Relaxed point defects in Ta6V7 (R-3m)

Each is one defect in a periodic cell, named by the atoms that it adds and removes. Nearby atoms may have rearranged, and its site needn't be the most stable one. Unless it was free, the lattice is the bulk crystal's, which may come from another functional.

One interstitial Be atom (BeTa30V35), relaxed in r2SCAN with the lattice free:
66
Lattice="0.0323 2.8683 -9.3023 0.0258 -11.5642 9.2741 -12.5514 1.4725 -18.5495" pbc="T T T"
V -12.492 2.836 -25.852
Ta -12.199 1.246 -23.544
Ta -12.506 -1.496 -21.972
Ta -9.984 2.871 -21.967
V -11.277 0.711 -20.7
V -7.496 1.445 -18.583
Ta -10.013 -0.005 -18.115
V -11.215 -2.211 -16.613
V -11.243 -6.553 -16.529
V -9.966 -4.396 -16.547
V -8.704 -2.19 -16.547
V -7.483 -0.001 -16.526
V -6.228 2.189 -16.504
Ta -12.492 -4.41 -15.227
Ta -9.96 -0.001 -15.242
Ta -9.994 -5.842 -13.977
Ta -7.495 -1.433 -13.974
Ta -9.913 -2.97 -13.939
Ta -7.51 1.46 -13.922
Ta -7.523 -4.35 -12.658
Ta -4.999 0.067 -12.66
V -11.286 -6.544 -11.384
V -8.75 -6.531 -11.364
V -10.042 -4.335 -11.357
V -6.28 -2.131 -11.355
V -7.523 0.029 -11.351
V -12.519 -8.631 -11.3
V -8.795 -2.166 -11.349
V -3.731 2.214 -11.334
Ta -10.002 -8.686 -9.804
Ta -7.521 -4.329 -9.781
Ta -5.001 0.042 -9.765
V -10.023 -5.785 -9.312
V -4.972 -5.787 -9.276
V -2.461 -1.447 -9.28
Ta -7.485 -7.23 -8.805
Ta -4.998 -2.864 -8.75
Ta -2.492 1.44 -8.778
V -8.748 -9.387 -7.254
V -1.169 -0.753 -7.289
V -4.951 -7.231 -7.22
V -3.708 -5.061 -7.21
V -6.259 -5.044 -7.231
V -2.471 -2.899 -7.208
V -3.739 -0.689 -7.187
Ta -7.489 -7.233 -5.929
Ta -5.003 -2.862 -5.904
Ta -4.996 -8.65 -4.664
Ta -5.076 -5.711 -4.662
Ta -2.48 -4.306 -4.674
Ta -2.461 -1.402 -4.64
Be -1.187 0.657 -3.778
Ta -2.919 -6.945 -3.303
V -6.268 -9.377 -2.065
V -1.232 -5.09 -2.079
V -2.477 -2.851 -2.085
V -5.129 -7.165 -1.995
V -3.843 -4.926 -1.992
V -1.275 -0.767 -2.024
Ta -2.52 -7.201 -0.45
Ta 0.022 -2.927 -0.549
V -0.013 -0.015 -0.017
Ta 0.033 -5.824 0.469
V -1.242 -7.985 2.065
Ta -2.422 -10.145 3.415
Ta 0.015 -8.766 4.631
